Relaxed surfaces of Pt2SbSn (Pmmn)

Miller indices refer to the conventional cell with roughly a = 4.2 Å, b = 5.5 Å, c = 7.2 Å. A slab's termination, or an adsorbate's site, needn't be the most stable one. Unless it was free, the lattice is the bulk crystal's, which may come from another functional.

A (101) slab (12 Pt, 6 Sb and 6 Sn atoms), relaxed in r2SCAN:
24
Lattice="5.4986 0 0 0 8.2988 0 0 0 23.9167" pbc="T T F"
Sb 4.124 4.091 7.26
Sn 4.124 8.256 7.336
Pt 0.001 2.055 8.488
Pt 2.748 2.055 8.488
Pt 2.761 6.139 8.486
Pt 5.487 6.139 8.486
Sb 1.375 4.116 9.506
Sn 1.375 8.231 9.505
Sb 4.124 1.979 10.788
Sn 4.124 6.202 10.812
Pt 2.76 4.097 11.929
Pt 5.488 4.097 11.929
Pt 0.01 8.235 11.987
Pt 2.739 8.235 11.987
Sb 1.375 2.055 13.129
Sn 1.375 6.131 13.105
Sn 4.124 4.102 14.412
Sb 4.124 8.216 14.41
Pt 2.751 1.979 15.429
Pt 5.497 1.979 15.429
Pt 0.011 6.193 15.431
Pt 2.738 6.193 15.431
Sn 1.375 4.076 16.581
Sb 1.375 8.241 16.657

A (103) slab (20 Pt, 10 Sb and 10 Sn atoms), relaxed in r2SCAN:
40
Lattice="5.4986 0 0 0 14.4183 0 0 0 24.6507" pbc="T T F"
Sn 4.124 0.324 7.323
Sb 1.375 10.123 7.287
Pt 2.759 12.39 7.469
Pt 5.489 12.39 7.469
Sb 4.124 4.072 9.115
Sb 1.375 6.624 9.095
Pt 2.753 1.683 9.289
Pt 5.494 1.683 9.289
Pt 2.76 8.953 9.344
Pt 5.487 8.953 9.344
Sn 1.375 13.745 9.275
Sn 4.124 11.269 9.411
Sb 1.375 3.024 11.168
Pt 0.001 5.392 11.153
Pt 2.748 5.392 11.153
Sb 4.124 0.479 11.275
Sn 4.124 7.751 11.366
Sn 1.375 10.109 11.385
Pt 0.012 12.526 11.39
Pt 2.738 12.526 11.39
Pt 2.761 1.803 13.261
Pt 5.487 1.803 13.261
Sn 4.124 4.22 13.266
Sn 1.375 6.579 13.284
Sb 1.375 13.85 13.376
Pt 2.75 8.938 13.497
Pt 5.498 8.938 13.497
Sb 4.124 11.306 13.483
Sn 1.375 3.06 15.24
Pt 0.011 5.376 15.307
Pt 2.738 5.376 15.307
Sn 4.124 0.584 15.376
Pt 0.004 12.646 15.362
Pt 2.745 12.646 15.362
Sb 1.375 10.257 15.536
Sb 4.124 7.705 15.556
Pt 0.009 1.939 17.182
Pt 2.74 1.939 17.182
Sn 1.375 14.005 17.328
Sb 4.124 4.207 17.363

A (102) slab (16 Pt, 8 Sb and 8 Sn atoms), relaxed in r2SCAN:
32
Lattice="5.4986 0 0 0 11.0001 0 0 0 24.6863" pbc="T T F"
Sn 4.124 0.99 7.317
Pt 2.765 9.696 7.905
Pt 5.483 9.696 7.905
Sb 1.375 7.438 7.956
Sb 4.124 4.937 8.423
Pt 2.751 2.644 9.045
Pt 5.497 2.644 9.045
Sn 1.375 0.328 9.442
Sn 4.124 8.926 10.02
Pt 2.753 6.587 10.229
Pt 5.494 6.587 10.229
Sb 1.375 4.295 10.672
Sb 4.124 1.84 11.217
Pt 0.015 10.525 11.742
Pt 2.734 10.525 11.742
Sn 1.375 8.137 12.104
Sn 4.124 5.906 12.582
Pt 2.765 3.518 12.944
Pt 5.483 3.518 12.944
Sb 1.375 1.203 13.47
Sb 4.124 9.748 14.015
Pt 0.004 7.456 14.457
Pt 2.745 7.456 14.457
Sn 1.375 5.117 14.667
Sn 4.124 2.715 15.245
Pt 0.001 0.4 15.641
Pt 2.748 0.4 15.641
Sb 1.375 9.106 16.263
Sb 4.124 6.605 16.731
Pt 0.016 4.347 16.781
Pt 2.733 4.347 16.781
Sn 1.375 2.053 17.37
